Relaxed structures: amorphous SiO2/HfO2 with an oxide layer of 50% Ac and 50% Sm

Each slab has the added oxide between SiO2 below and HfO2 above. Learned potentials melted, quenched and relaxed it. DFT then relaxed only its middle, for up to 12 steps.

A slab (Ac4Hf24O108Si24Sm4), relaxed in r2SCAN:
164
Lattice="10.5 0 0 0 10.5 0 0 0 30" pbc="T T F"
O 8.34 2.939 5.326
O 9.342 5.638 5.566
O 2.795 9.296 5.757
O 4.373 0.968 5.914
O 0.444 3.66 5.925
O 0.24 7.899 5.89
Si 9.357 4.074 6.012
O 2.63 5.498 6.031
O 7.881 7.636 6.287
O 5.598 9.187 6.337
Si 9.432 7.019 6.433
O 2.979 3.093 6.531
O 5.832 3.13 6.455
Si 4.148 9.952 6.462
O 5.072 6.774 6.624
Si 1.552 8.604 6.629
Si 7.42 2.819 6.735
Si 1.805 4.212 6.656
Si 4.413 2.364 6.763
Si 6.339 7.835 6.901
Si 3.541 6.37 7.079
O 8.438 3.956 7.41
O 2.469 7.542 7.494
O 0.802 9.751 7.493
O 7.462 1.465 7.668
O 9.897 6.681 7.974
O 1.189 4.68 8.113
O 3.784 10.035 8.054
O 4.423 2.023 8.351
O 3.766 5.393 8.354
O 6.7 7.83 8.478
Si 0.62 0.262 8.732
O 9.77 1.144 8.719
O 1.883 1.278 8.733
Si 3.447 0.871 8.916
Si 0.252 5.694 8.974
Si 8.202 1.289 9.122
O 7.602 10.388 9.635
Si 4.039 5.632 9.945
O 1.027 6.738 9.89
Si 6.708 7.209 9.954
O 9.92 4.817 10.052
O 8.181 2.417 10.247
O 5.596 6.056 10.158
O 0.5 10.043 10.17
O 8.141 6.605 10.307
O 3.844 0.482 10.447
O 3.65 4.233 10.651
O 3.333 6.932 10.737
O 6.454 8.404 11.023
O 5.962 3.265 11.071
Si 7.322 9.805 11.118
Si 8.995 5.55 11.157
Si 1.759 7.097 11.255
Si 7.457 3.003 11.551
O 6.216 0.321 11.739
O 8.827 9.467 11.692
Si 0.01 9.693 11.678
Si 4.569 3.552 11.843
Si 4.568 0.518 11.934
O 8.07 4.474 11.921
O 1.051 8.398 11.874
O 4.2 2.069 12.43
O 9.729 6.285 12.388
O 1.787 6.102 12.546
O 7.725 2.168 12.879
O 0.266 0.08 12.968
O 4.656 4.651 12.99
O 4.122 9.939 13.028
Ac 4.648 7.312 13.264
Si 0.464 6.046 13.525
O 0.177 4.58 14.105
O 6.705 6.958 14.06
Si 7.314 2.046 14.466
Ac 8.146 5.357 14.61
O 0.194 7.177 14.629
O 6.456 0.761 14.816
O 6.433 3.424 14.884
O 3.489 6.192 14.996
Ac 0.077 9.658 15.139
Sm 4.125 4.067 15.161
O 8.645 2.337 15.354
O 2.696 2.351 15.393
Ac 4.202 0.215 15.697
O 2.227 9.228 15.683
Sm 0.597 3.056 15.774
Sm 2.619 7.247 16.683
O 0.088 1.061 16.924
O 8.995 4.736 16.955
O 1.366 4.82 17.009
O 5.192 4.652 17.102
Sm 7.047 3.152 17.215
O 4.579 8.379 17.204
O 5.291 1.676 17.462
O 0.501 7.402 17.874
Hf 10.412 5.465 18.154
Hf 10.006 1.117 18.772
O 8.506 2.479 18.795
Hf 4.676 4.846 18.944
O 3.375 6.582 18.908
O 8.762 9.909 18.942
O 6.043 10.063 19.019
O 3.552 3.063 19.113
O 8.928 6.691 19.144
Hf 4.928 8.345 19.144
O 3.554 10.095 19.092
Hf 4.801 1.257 19.31
O 5.957 6.376 19.385
Hf 10.067 8.414 19.424
O 0.771 10.136 19.423
O 6.19 3.624 19.463
O 0.723 2.36 19.701
O 1.065 5.054 19.955
Hf 7.404 10.077 20.543
Hf 7.677 2.893 20.605
Hf 2.216 3.175 20.557
Hf 2.306 6.498 20.621
Hf 7.559 6.642 20.588
Hf 2.312 9.89 20.622
O 1.065 8.07 20.734
O 6.246 1.345 20.761
O 6.37 8.346 20.77
O 3.229 1.294 21.044
O 3.597 8.273 21.003
O 8.834 1.197 21.08
O 8.407 4.763 21.071
O 3.533 4.852 21.075
O 8.836 8.338 21.099
O 2.317 3.033 22.737
O 7.569 3.033 22.727
O 2.319 6.532 22.738
O 7.57 6.532 22.727
O 2.317 10.035 22.738
O 7.568 10.034 22.728
O 4.843 3.028 22.933
O 10.096 3.03 22.928
O 4.844 6.528 22.931
O 10.097 6.53 22.926
O 4.843 10.029 22.933
O 10.095 10.028 22.929
Hf 3.73 1.279 23.224
Hf 8.982 1.279 23.212
Hf 3.73 4.778 23.224
Hf 8.982 4.779 23.212
Hf 3.732 8.278 23.223
Hf 8.983 8.278 23.212
Hf 1.065 3.028 24.32
Hf 6.319 3.028 24.314
Hf 1.065 6.528 24.319
Hf 6.319 6.527 24.313
Hf 1.065 10.028 24.32
Hf 6.319 10.027 24.314
O 2.36 1.282 24.697
O 5.173 1.278 24.745
O 7.612 1.281 24.684
O 10.419 1.279 24.74
O 2.36 4.779 24.696
O 5.172 4.778 24.745
O 7.612 4.781 24.683
O 10.418 4.78 24.742
O 2.36 8.281 24.694
O 5.172 8.277 24.745
O 7.612 8.28 24.682
O 10.418 8.277 24.742

A slab (Ac4Hf24O108Si24Sm4), relaxed in r2SCAN:
164
Lattice="10.5 0 0 0 10.5 0 0 0 30" pbc="T T F"
O 6.88 1.986 5.499
O 9.453 3.037 5.488
O 0.9 5.006 5.592
O 8.8 5.603 5.713
O 7.811 8.13 5.734
O 8.746 0.333 5.872
O 3.539 5.602 5.89
O 6.226 5.941 5.992
Si 8.409 1.913 6.075
Si 9.922 4.499 6.108
O 1.839 7.519 6.103
O 4.389 0.881 6.151
O 4.967 3.49 6.197
Si 7.684 6.596 6.335
Si 5.539 1.998 6.421
Si 2.026 5.938 6.356
O 10.185 8.838 6.421
O 2.057 10.131 6.403
Si 4.941 5.082 6.508
Si 8.664 9.329 6.482
Si 1.22 8.806 6.845
Si 3.386 0.126 7.192
O 8.416 2.32 7.646
O 10.035 4.465 7.737
O 7.998 6.759 7.95
O 3.985 9.291 7.878
O 5.978 1.661 7.967
O 1.813 5.718 7.957
O 8.048 9.364 8.002
O 4.933 5.23 8.112
O 3.024 1.074 8.436
O 1.68 3.224 8.534
O 1.264 8.725 8.467
Si 0.859 4.606 8.651
O 5.887 7.891 8.661
Si 7.259 2.281 8.761
Si 7.469 8.053 8.802
Si 4.512 8.521 9.18
Si 2.82 2.377 9.343
O 4.209 3.171 9.433
O 6.779 3.698 9.395
Si 5.271 4.353 9.418
O 9.941 10.373 9.412
O 3.572 7.292 9.703
Si 0.597 9.29 9.781
O 7.69 1.168 9.915
O 0.461 5.023 10.16
O 7.811 8.784 10.233
Si 8.524 10.314 10.246
O 4.674 9.471 10.474
O 5.058 5.311 10.706
O 10.41 8.121 10.686
O 1.724 9.928 10.735
O 2.515 2.039 10.882
Si 3.86 6.377 11.012
O 2.556 5.635 11.556
Si 1.002 5.103 11.712
O 9.152 10.208 11.795
Si 9.768 8.649 12.094
Si 4.642 9.055 12.055
O 4.455 7.38 12.172
O 1.018 3.583 12.268
Si 1.792 10.046 12.343
Si 2.131 2.432 12.426
O 0.197 5.952 12.783
O 8.72 7.785 12.822
O 5.972 9.412 12.774
O 3.287 9.673 12.761
O 1.312 1.019 12.87
O 0.567 9.169 13.02
O 7.602 5.485 13.444
O 7.908 1.354 13.522
O 3.277 2.738 13.466
Hf 9.647 0.629 13.931
Hf 9.215 6.346 14.169
Sm 5.917 6.816 14.269
Ac 7.303 3.388 14.541
O 8.539 9.642 14.636
O 10.191 2.349 14.679
Sm 6.395 10.367 14.742
O 5.084 8.595 15.26
O 5.447 4.969 15.495
O 9.257 4.92 15.611
O 7.79 7.27 15.556
O 10.463 7.508 15.645
O 5.649 1.792 15.712
Ac 3.675 3.237 15.851
O 10.271 10.489 16.112
O 1.411 4.522 16.215
Hf 10.141 3.333 16.389
Hf 8.883 8.75 16.377
O 2.372 10.19 16.545
O 8.233 2.711 16.692
Hf 1.173 6.368 16.763
Si 1.048 0.393 17.014
O 7.268 9.846 16.994
O 1.39 2.042 17.056
Sm 3.976 8.806 17.111
O 2.986 6.801 17.222
Sm 6.715 1.641 17.956
Ac 6.555 5.307 18.019
O 4.992 3.304 18.114
O 5.641 7.492 18.287
O 5.209 10.367 18.436
O 10.212 3.593 18.509
O 8.644 8.126 18.527
O 0.548 0.322 18.586
O 0.607 6.723 18.583
Hf 6.76 9.005 18.899
Hf 1.372 2.519 19.108
O 7.485 3.231 19.379
O 2.541 4.093 19.381
O 7.974 0.181 19.508
O 3.058 8.964 19.483
O 2.95 1.557 19.846
O 8.254 5.681 19.781
Ac 3.033 6.65 19.932
Hf 4.354 3.316 20.024
Hf 9.73 6.995 19.98
Hf 9.764 0.063 20.123
Hf 9.092 3.873 20.169
Hf 4.164 10.427 20.165
O 5.105 5.157 20.371
O 5.414 1.708 20.63
O 10.497 1.953 20.59
O 0.013 8.79 20.644
O 0.173 5.313 20.701
O 5.689 9.016 20.651
O 4.16 0.059 22.266
O 9.409 0.056 22.262
O 4.159 3.556 22.267
O 9.408 3.551 22.258
O 4.159 7.056 22.265
O 9.407 7.055 22.259
O 1.439 0.055 22.457
O 6.689 0.061 22.461
O 1.439 3.558 22.454
O 6.688 3.558 22.46
O 1.438 7.056 22.458
O 6.688 7.059 22.466
Hf 0.324 1.805 22.739
Hf 5.573 1.809 22.75
Hf 0.326 5.304 22.74
Hf 0.326 8.806 22.742
Hf 5.577 8.81 22.748
Hf 5.576 5.308 22.75
Hf 2.912 0.056 23.849
Hf 8.163 0.058 23.849
Hf 2.91 3.556 23.849
Hf 8.164 3.556 23.847
Hf 8.166 7.056 23.85
Hf 2.912 7.055 23.85
O 4.209 1.806 24.226
O 9.461 1.807 24.219
O 4.21 5.307 24.225
O 9.462 5.304 24.215
O 4.21 8.806 24.222
O 9.462 8.801 24.218
O 1.767 1.808 24.265
O 7.018 1.809 24.274
O 1.767 5.306 24.271
O 7.02 5.307 24.276
O 1.767 8.807 24.272
O 7.02 8.812 24.276

A slab (Ac4Hf24O108Si24Sm4), relaxed in r2SCAN:
164
Lattice="10.5 0 0 0 10.5 0 0 0 30" pbc="T T F"
O 8.882 0.385 5.222
O 0.942 1.291 5.316
O 3.593 0.827 5.449
O 0.524 9.231 5.445
O 6.196 0.616 5.535
O 0.556 6.672 5.677
Si 10.387 0.167 5.802
O 7.774 2.646 6.015
O 2.601 3.229 5.957
Si 7.65 1.052 6.068
Si 2.325 1.642 6.058
O 9.667 4.363 6.173
O 2.803 8.039 6.181
Si 1.197 8.036 6.297
Si 4.857 0.524 6.433
O 7.023 5.058 6.438
O 5.389 7.23 6.364
Si 0.125 5.529 6.743
Si 8.195 3.984 6.794
O 4.294 5.002 6.769
Si 5.708 5.776 7.026
Si 4.173 8.086 7.042
O 4.696 9.592 7.134
Si 2.924 4.26 7.173
O 10.269 0.291 7.413
O 1.544 5.079 7.403
O 7.701 0.554 7.62
O 2.305 1.253 7.661
O 4.858 1.587 7.691
O 9.619 6.216 7.837
O 0.794 8.129 7.895
O 8.791 8.791 8.317
Si 8.999 10.402 8.323
O 8.339 3.732 8.391
O 3.883 7.493 8.536
Si 3.509 1.893 8.568
O 3.242 3.494 8.578
O 5.988 5.991 8.614
Si 9.894 7.629 8.573
O 9.156 1.177 9.436
Si 4.981 6.853 9.567
Si 8.37 2.651 9.652
O 3.603 1.172 9.995
O 10.168 7.421 10.163
O 6.007 7.939 10.195
O 7.005 2.275 10.384
O 9.122 3.781 10.649
O 4.281 6.183 10.843
O 8.019 9.01 11.203
Si 7.017 7.756 11.417
Si 3.486 0.573 11.468
O 7.682 6.242 11.59
O 9.956 0.293 11.713
Si 0.175 7.155 11.684
Si 8.758 4.877 11.767
O 4.625 9.98 11.815
O 2.027 10.437 11.762
O 2.858 4.338 11.872
O 1.112 2.395 12.124
Si 4.219 5.199 12.148
O 5.533 4.272 12.184
O 10.135 5.676 12.16
O 1.656 7.322 12.174
Si 8.994 9.643 12.342
Si 0.791 0.837 12.42
O 3.683 1.862 12.489
Ac 6.585 2.04 12.639
Si 2.492 3.034 12.716
O 9.931 8.315 12.691
O 6.192 8.032 12.847
O 8.229 4.051 13.044
Si 5.007 9.184 13.222
O 8.213 10.24 13.57
O 4.231 5.839 13.676
O 3.792 8.412 13.924
O 0.856 0.472 13.973
Sm 6.649 5.477 14.006
Sm 1.514 8.716 13.956
O 5.506 10.345 14.198
O 2.39 3.378 14.274
O 5.97 3.32 14.762
O 8.621 6.357 14.804
Ac 0.051 5.071 15.04
Hf 4.124 3.169 15.522
O 1.866 7.212 15.54
Hf 3.893 6.927 15.583
Ac 7.961 8.661 15.592
O 3.379 1.314 15.709
O 9.771 2.952 15.685
O 5.873 6.471 15.899
O 10.454 9.098 15.866
Hf 5.047 0.275 16.272
O 7 0.383 16.276
O 3.462 4.837 16.3
Ac 0.786 1.151 16.395
O 4.477 8.825 16.449
Sm 7.792 2.48 16.655
O 5.289 2.385 17.097
O 0.904 5.939 17.536
Hf 0.46 7.957 17.457
O 8.909 7.784 17.628
O 3.763 6.756 17.826
O 9.146 1.117 17.865
O 1.882 9.493 17.909
O 1.784 3.032 18.028
O 7.768 4.36 17.974
Sm 5.936 5.72 18.115
Hf 2.556 4.987 18.209
O 4.851 0.158 18.34
Hf 4.43 8.659 18.514
O 6.244 7.969 18.718
O 4.479 4.109 18.868
Hf 4.936 2.149 19.125
O 10.45 8.645 19.456
Hf 8.364 7.847 19.601
Hf 8.794 1.046 19.796
Hf 8.67 4.651 19.753
O 9.655 6.242 19.77
O 3.011 1.189 19.924
O 6.882 2.228 19.852
O 9.865 3.038 19.875
Hf 1.543 9.691 19.886
Hf 1.358 2.626 19.991
O 3.08 8.263 19.989
O 7.129 6.066 20.122
O 0.33 0.78 20.189
O 2.25 4.488 20.167
O 7.774 9.805 20.177
O 4.714 2.701 21.235
O 4.741 6.218 21.251
O 4.817 9.744 21.259
O 8.183 1.14 21.835
O 8.138 4.326 21.753
Hf 3.612 4.583 21.819
O 8.128 7.885 21.784
Hf 3.767 0.935 21.941
O 2.257 2.65 21.913
Hf 3.771 7.913 21.919
O 2.295 9.767 21.894
O 2.389 6.283 21.998
Hf 6.661 2.715 22.166
Hf 6.661 6.218 22.166
Hf 6.661 9.716 22.169
O 5.771 0.966 22.791
O 10.246 2.706 22.822
O 5.773 4.466 22.784
O 10.245 6.211 22.825
O 5.77 7.966 22.793
O 10.245 9.71 22.834
Hf 9.183 0.964 23.539
Hf 9.185 4.464 23.526
Hf 9.183 7.964 23.534
O 2.823 0.962 23.712
O 2.825 4.466 23.71
O 2.827 7.964 23.722
Hf 1.497 2.711 23.759
Hf 1.498 6.212 23.761
Hf 1.498 9.71 23.764
O 7.969 2.713 23.885
O 7.967 6.208 23.881
O 7.966 9.71 23.892
O 0.458 0.964 24.608
O 0.458 4.459 24.599
O 0.457 7.958 24.606

A slab (Ac4Hf24O108Si24Sm4), relaxed in r2SCAN:
164
Lattice="10.5 0 0 0 10.5 0 0 0 29" pbc="T T F"
O 8.595 2.858 5.079
O 10.207 0.818 5.343
O 0.786 3.398 5.255
O 5.875 2.416 5.4
O 2.65 5.409 5.417
O 3.262 2.797 5.553
O 3.583 8.041 5.627
O 1.741 9.798 5.619
Si 10.053 2.413 5.681
O 4.184 0.282 5.839
Si 7.246 3.088 5.98
Si 2.167 3.931 5.958
O 9.866 8.601 6.037
Si 4.482 1.883 6.084
O 5.073 6.066 6.191
Si 3.532 6.531 6.231
O 7.477 7.368 6.228
Si 3.209 9.513 6.214
Si 0.245 10.005 6.153
O 7.181 4.684 6.262
Si 6.567 6.095 6.765
Si 8.673 8.107 7.061
O 10.048 2.59 7.291
O 7.49 2.323 7.389
O 2.063 4.099 7.592
O 4.572 2.184 7.673
O 0.291 10.341 7.743
O 2.935 6.519 7.751
O 3.147 9.309 7.817
O 8.343 9.506 7.856
Si 8.811 2.454 8.311
O 8.938 7.068 8.33
O 6.499 6.269 8.386
Si 2.335 5.307 8.663
Si 9.527 10.202 8.753
O 5.839 0.109 9.11
Si 4.723 1.324 9.107
O 9.002 1.165 9.206
O 8.477 3.738 9.252
Si 7.64 6.955 9.338
Si 3.142 9.544 9.387
O 3.279 0.653 9.473
O 1 5.513 9.487
O 3.549 4.907 9.72
O 7.022 8.305 9.941
O 4.373 8.722 10.042
O 1.835 9.091 10.185
O 9.796 9.62 10.187
Si 5.852 9.398 10.254
O 5.034 2.084 10.495
O 6.08 4.424 10.531
Si 7.694 4.371 10.505
O 8.034 5.97 10.562
O 10.375 7.351 10.796
Si 0.452 8.833 10.932
Si 4.568 4.806 10.976
Si 0.787 6.066 10.99
O 2.159 6.632 11.596
O 8.289 3.704 11.847
O 5.955 9.832 11.781
O 0.148 4.925 11.892
O 4.628 6.146 11.944
Si 4.614 2.138 12.097
O 4.069 3.714 12.083
O 0.553 9.257 12.501
O 3.193 1.484 12.582
Si 9.641 3.97 12.733
Si 3.244 6.533 12.819
O 8.522 9.92 13.016
O 5.846 1.811 13.075
O 0.061 2.741 13.187
O 9.317 7.335 13.273
Si 9.663 8.901 13.442
O 3.384 7.928 13.588
O 2.604 5.352 13.735
Ac 7.072 6.413 13.652
Hf 6.627 10.356 13.653
Hf 2.11 3.146 13.84
Sm 2.661 10.107 13.769
O 9.077 4.645 14.088
O 6.666 8.556 14.648
O 4.762 10.358 14.684
O 1.589 1.397 14.843
O 3.766 3.204 14.921
O 4.957 6.01 14.965
O 10.179 9.007 14.969
O 7.647 0.696 15.367
O 1.313 4.097 15.435
Ac 0.104 6.311 15.368
Ac 9.386 2.627 15.72
Hf 3.493 5.031 15.838
Sm 4.553 8.216 15.794
O 8.192 6.64 15.858
O 2.494 9.562 16.048
Ac 5.519 1.995 16.107
O 7.216 3.736 16.236
O 2.493 6.695 16.464
Sm 8.582 9.316 16.53
Hf 1.833 0.879 16.736
Hf 7.415 5.469 17.179
O 5.907 6.965 17.254
O 0.177 10.206 17.26
O 4.564 4.284 17.435
O 9.455 4.614 17.422
O 3.555 1.452 17.506
O 0.527 2.231 17.648
O 10.043 7.571 17.665
Sm 1.757 8.381 17.886
O 4.072 8.632 18.161
O 5.931 0.701 18.327
O 8.588 0.68 18.419
O 2.075 4.413 18.828
Hf 0.167 4.037 18.921
O 7.5 8.754 18.886
O 2.028 0.019 18.964
Hf 10.489 0.595 19.121
O 7.526 6.202 19.093
Hf 5.634 7.569 19.079
Hf 4.015 0.438 19.216
Hf 3.923 4.148 19.318
Hf 9.126 7.385 19.427
Hf 7.186 0.075 19.649
O 4.564 2.309 19.927
O 10.263 5.798 19.925
O 4.804 5.869 19.873
O 10.11 9.237 19.931
O 10.245 2.403 20.005
O 5.336 9.475 20.064
O 3.547 0.567 21.585
O 8.797 0.573 21.579
O 3.543 4.071 21.582
O 8.792 4.073 21.58
O 3.546 7.571 21.585
O 8.795 7.564 21.582
O 0.823 0.566 21.781
O 6.075 0.567 21.772
O 0.821 4.067 21.785
O 6.07 4.067 21.773
O 0.823 7.561 21.784
O 6.072 7.568 21.773
Hf 4.957 2.316 22.064
Hf 10.208 2.316 22.067
Hf 4.956 5.817 22.062
Hf 10.206 5.814 22.072
Hf 4.956 9.318 22.067
Hf 10.21 9.314 22.066
Hf 2.294 0.565 23.17
Hf 7.544 0.567 23.162
Hf 2.295 4.065 23.171
Hf 7.541 4.066 23.164
Hf 2.294 7.563 23.172
Hf 7.542 7.566 23.165
O 3.587 2.316 23.536
O 8.835 2.319 23.535
O 3.59 5.817 23.539
O 8.836 5.816 23.544
O 3.588 9.319 23.542
O 8.836 9.32 23.533
O 1.145 2.315 23.597
O 6.394 2.317 23.59
O 1.147 5.814 23.603
O 6.394 5.817 23.588
O 1.145 9.313 23.595
O 6.395 9.317 23.59

A slab (Ac4Hf24O108Si24Sm4), relaxed in r2SCAN:
164
Lattice="10.5 0 0 0 10.5 0 0 0 29" pbc="T T F"
O 2.804 2.815 5.146
O 8.186 3.61 5.127
O 5.684 2.677 5.293
O 4.209 0.537 5.357
O 9.304 6.249 5.383
O 7.726 0.898 5.511
O 0.268 4.088 5.467
O 0.856 7.983 5.568
Si 4.201 2.12 5.719
Si 7.235 2.443 5.802
Si 9.264 4.665 5.8
O 8.827 8.846 5.81
O 6.186 9.282 5.789
O 3.549 8.567 5.877
Si 1.425 3.113 6.037
Si 9.853 7.605 6.12
Si 4.667 9.713 6.177
Si 7.643 9.903 6.202
O 0.707 1.694 6.431
Si 2.077 8.446 6.552
O 1.689 9.894 7.157
O 4.124 2.274 7.325
O 7.365 2.613 7.424
O 1.978 3.761 7.423
O 8.797 4.752 7.355
Si 0.971 0.713 7.714
O 10.065 7.369 7.746
O 2.145 7.383 7.785
O 4.688 10.034 7.766
O 7.71 10.076 7.813
Si 2.926 2.761 8.292
Si 7.881 3.848 8.341
O 10.11 0.345 8.477
O 1.993 1.491 8.722
Si 0.854 7.152 8.749
Si 8.663 10.445 9.022
O 9.238 3.402 9.296
Si 4.585 9.806 9.349
O 6.825 4.39 9.467
O 3.349 3.561 9.618
O 0.968 5.901 9.746
O 0.79 8.459 9.712
O 3.324 8.927 9.778
O 4.548 0.826 9.94
O 7.983 1.145 9.853
O 5.85 9.098 10.068
O 8.738 9.201 10.051
O 6.386 6.645 10.578
Si 10.042 3.418 10.678
Si 2.013 8.742 10.73
O 1.066 2.803 10.769
Si 2.587 3.359 11.031
Si 6.453 5.072 11.018
Si 5.95 8.018 11.29
Si 4.899 1.336 11.408
Si 7.888 1.596 11.398
Si 1.078 5.885 11.446
O 6.346 2.172 11.47
O 10.217 4.838 11.457
O 2.095 7.276 11.553
Si 8.577 9.197 11.628
O 1.846 9.975 11.688
O 9.115 2.588 11.765
O 2.295 4.763 11.843
O 5.051 4.789 11.835
O 3.639 2.373 11.852
O 7.56 4.756 12.131
O 8.293 0.216 12.22
O 7.246 8.497 12.215
O 4.75 7.96 12.329
O 9.808 8.488 12.318
O 5.098 0.316 12.603
O 0.518 6.299 13.095
Sm 3.708 6.248 13.252
Si 10.218 7.649 13.637
Sm 5.281 3.163 13.7
Sm 9.167 4.648 13.652
Ac 2.942 10.029 13.774
O 7.23 1.975 14.075
Sm 7.03 10.251 14.287
O 8.896 7.019 14.354
O 0.578 8.598 14.559
O 3.704 1.813 14.659
O 4.2 4.731 14.77
O 3.384 7.856 15.048
O 9.77 2.911 15.066
O 5.057 10.033 15.21
O 7.542 4.633 15.39
Hf 7.923 2.638 15.85
O 5.906 6.695 15.777
O 8.341 0.625 16.238
Hf 7.926 6.595 16.214
O 7.204 8.748 16.199
O 2.384 0.077 16.259
Hf 4.878 8.281 16.309
Hf 4.239 1.141 16.417
O 5.883 2.485 16.376
O 9.94 5.684 16.489
Ac 0.65 1.644 16.764
Ac 1.161 7.982 16.829
Ac 4.953 4.772 17.023
O 3.48 2.64 17.578
O 3.815 7.075 17.655
O 8.993 7.75 17.683
Hf 8.18 9.733 17.688
O 4.774 9.965 17.71
O 8.815 3.107 17.829
O 10.241 10.069 17.883
O 7.231 5.893 18.065
Hf 10.302 4.877 18.235
O 1.115 3.447 18.418
O 1.278 6.149 18.605
O 7.087 0.837 18.895
O 6.93 8.703 19.135
O 1.812 8.58 19.214
O 1.685 1.1 19.3
Hf 2.795 2.764 19.432
Hf 8.085 2.433 19.511
Hf 2.982 6.835 19.473
Hf 8.106 7.08 19.46
Hf 5.384 10.073 19.541
Hf 0.627 10.008 19.721
O 3.738 4.844 19.763
O 9.175 5.064 19.908
O 4.355 1.37 20.009
O 9.538 1.355 20.027
O 4.332 8.392 20.069
O 9.542 8.456 20.078
O 2.786 3.132 21.634
O 8.037 3.14 21.637
O 2.792 6.638 21.633
O 8.039 6.637 21.639
O 2.79 10.143 21.638
O 8.041 10.137 21.638
O 0.065 3.138 21.834
O 5.315 3.135 21.831
O 0.067 6.636 21.828
O 5.317 6.638 21.835
O 0.067 10.137 21.836
O 5.319 10.138 21.829
Hf 4.2 1.386 22.122
Hf 9.453 1.387 22.122
Hf 4.204 4.886 22.117
Hf 9.451 4.887 22.122
Hf 4.205 8.388 22.119
Hf 9.453 8.386 22.122
Hf 1.538 3.135 23.221
Hf 6.786 3.136 23.222
Hf 1.539 6.635 23.217
Hf 6.79 6.636 23.225
Hf 1.539 10.136 23.223
Hf 6.788 10.137 23.221
O 0.39 1.387 23.649
O 2.832 1.388 23.597
O 5.639 1.386 23.648
O 8.08 1.389 23.593
O 0.392 4.889 23.647
O 2.833 4.886 23.587
O 5.641 4.886 23.646
O 8.082 4.888 23.597
O 0.392 8.384 23.648
O 2.833 8.388 23.589
O 5.642 8.39 23.649
O 8.083 8.386 23.595

A slab (Ac4Hf24O108Si24Sm4), relaxed in r2SCAN:
164
Lattice="10.5 0 0 0 10.5 0 0 0 30" pbc="T T F"
O 7.322 1.73 5.432
O 6.641 9.567 5.511
O 9.236 10.458 5.54
O 7.77 4.581 5.749
O 7.495 7.1 5.697
O 0.609 8.67 5.656
O 1.306 0.767 5.9
Si 7.697 0.242 5.984
O 10.034 6.24 5.963
O 4.83 7.526 6.099
O 2.22 6.694 6.157
Si 6.352 8.117 6.243
Si 0.179 10.134 6.195
Si 7.357 3.101 6.338
Si 8.454 5.959 6.34
O 3.028 2.708 6.37
O 4.219 4.967 6.459
Si 0.727 7.261 6.457
Si 3.73 6.478 6.724
O 5.844 3.1 6.955
Si 1.938 1.7 7.072
Si 4.263 3.494 7.126
O 8.655 2.882 7.267
O 7.672 0.173 7.618
O 6.643 8.289 7.826
O 0.143 10.117 7.825
O 0.671 2.4 7.873
O 8.443 6.073 7.973
O 0.541 7.594 8.058
O 2.887 0.908 8.158
O 3.634 6.554 8.321
Si 9.725 2.888 8.454
Si 7.491 9.409 8.627
O 3.903 3.24 8.719
Si 0.024 8.908 8.906
O 10.012 4.357 9.089
O 8.895 8.784 9.091
Si 3.428 1.829 9.415
Si 9.019 5.551 9.421
O 9.385 1.909 9.669
Si 3.177 6.091 9.784
O 6.764 10.096 9.889
O 2.223 4.786 10.017
O 4.583 1.033 10.179
O 7.753 4.85 10.208
O 9.932 6.561 10.372
O 2.245 7.22 10.439
O 0.539 8.991 10.418
O 2.322 2.258 10.585
O 4.56 5.875 10.588
Si 6.065 0.753 10.775
O 6.793 2.23 10.817
Si 0.734 7.417 10.991
Si 7.329 3.702 11.304
Si 2.16 3.765 11.277
Ac 10.171 1.399 11.812
Si 4.72 5.193 12.046
O 5.949 0.037 12.226
O 3.463 4.126 12.22
O 6.129 4.415 12.157
O 8.596 3.473 12.28
O 0.913 3.802 12.287
O 0.758 7.346 12.569
O 8.52 10.46 12.857
O 4.534 6.277 13.209
Si 7.043 9.939 13.307
O 0.768 10.28 13.318
O 7.316 8.34 13.549
Sm 9.768 8.655 13.806
Hf 9.396 4.49 13.9
Ac 2.299 5.804 14.296
O 10.053 6.257 14.547
O 6.523 0.063 14.694
Ac 2.344 0.146 14.95
O 7.716 4.503 14.867
O 10.157 3.155 15.004
Ac 6.232 6.409 15.008
O 4.641 4.439 15.487
O 2.442 7.973 15.53
O 2.852 2.511 15.962
O 10.113 9.109 16.058
O 0.561 1.033 16.312
O 5.517 2.053 16.42
Si 4.293 3.186 16.444
O 1.312 5.022 16.361
Sm 7.84 2.935 16.538
O 4.105 9.975 16.516
Hf 6.005 0.021 16.599
Hf 0.927 3.107 16.741
O 8.157 6.739 16.732
O 6.288 8.459 16.748
O 8.442 0.662 16.814
Sm 10.439 6.845 16.908
Si 9.945 10.497 16.962
O 4.615 6.594 17.258
Hf 3.408 8.138 17.286
Si 7.373 7.741 17.723
O 9.625 3.355 17.808
O 4.1 3.676 18.016
O 1.798 7.324 18.138
O 6.702 3.888 18.278
O 8.233 8.867 18.453
O 0.117 10.273 18.455
O 6.164 0.084 18.633
O 1.406 2.928 18.682
Hf 5.12 5.314 18.742
O 6.854 6.731 18.962
O 3.252 9.272 19.062
O 10.047 6.513 19.216
O 3.351 5.666 19.731
Hf 10.136 3.081 19.773
O 8.452 1.641 19.905
Hf 1.484 10.28 19.927
Hf 1.522 6.587 19.993
Hf 4.717 10.356 19.984
O 3.107 1.056 20.143
Hf 7.048 3.124 20.126
Hf 7.777 9.995 20.121
Sm 2.965 3.329 20.2
O 8.613 4.451 20.358
Hf 8.42 6.589 20.35
O 0.852 4.695 20.617
O 5.709 4.668 20.611
O 5.961 8.889 20.616
O 0.529 1.447 20.681
O 5.79 1.533 20.678
O 1.027 8.448 20.665
O 8.71 8.457 20.897
O 1.959 3.167 22.277
O 7.208 3.172 22.271
O 1.961 6.672 22.276
O 7.209 6.668 22.269
O 1.961 10.169 22.281
O 7.21 10.169 22.27
O 4.678 3.17 22.462
O 9.933 3.171 22.47
O 4.683 6.67 22.47
O 9.931 6.673 22.465
O 4.682 10.172 22.463
O 9.935 10.17 22.471
Hf 5.798 1.421 22.75
Hf 0.55 1.421 22.762
Hf 0.546 4.923 22.756
Hf 5.796 4.919 22.752
Hf 0.55 8.42 22.761
Hf 5.799 8.422 22.75
Hf 3.212 3.168 23.86
Hf 8.459 3.17 23.857
Hf 3.212 6.67 23.861
Hf 8.459 6.669 23.855
Hf 3.217 10.169 23.862
Hf 8.462 10.168 23.857
O 1.918 1.421 24.238
O 7.166 1.422 24.224
O 1.914 4.924 24.229
O 7.162 4.92 24.227
O 1.92 8.419 24.236
O 7.167 8.421 24.225
O 4.362 1.42 24.279
O 9.607 1.42 24.283
O 4.357 4.916 24.281
O 9.604 4.922 24.28
O 4.363 8.423 24.28
O 9.608 8.418 24.284
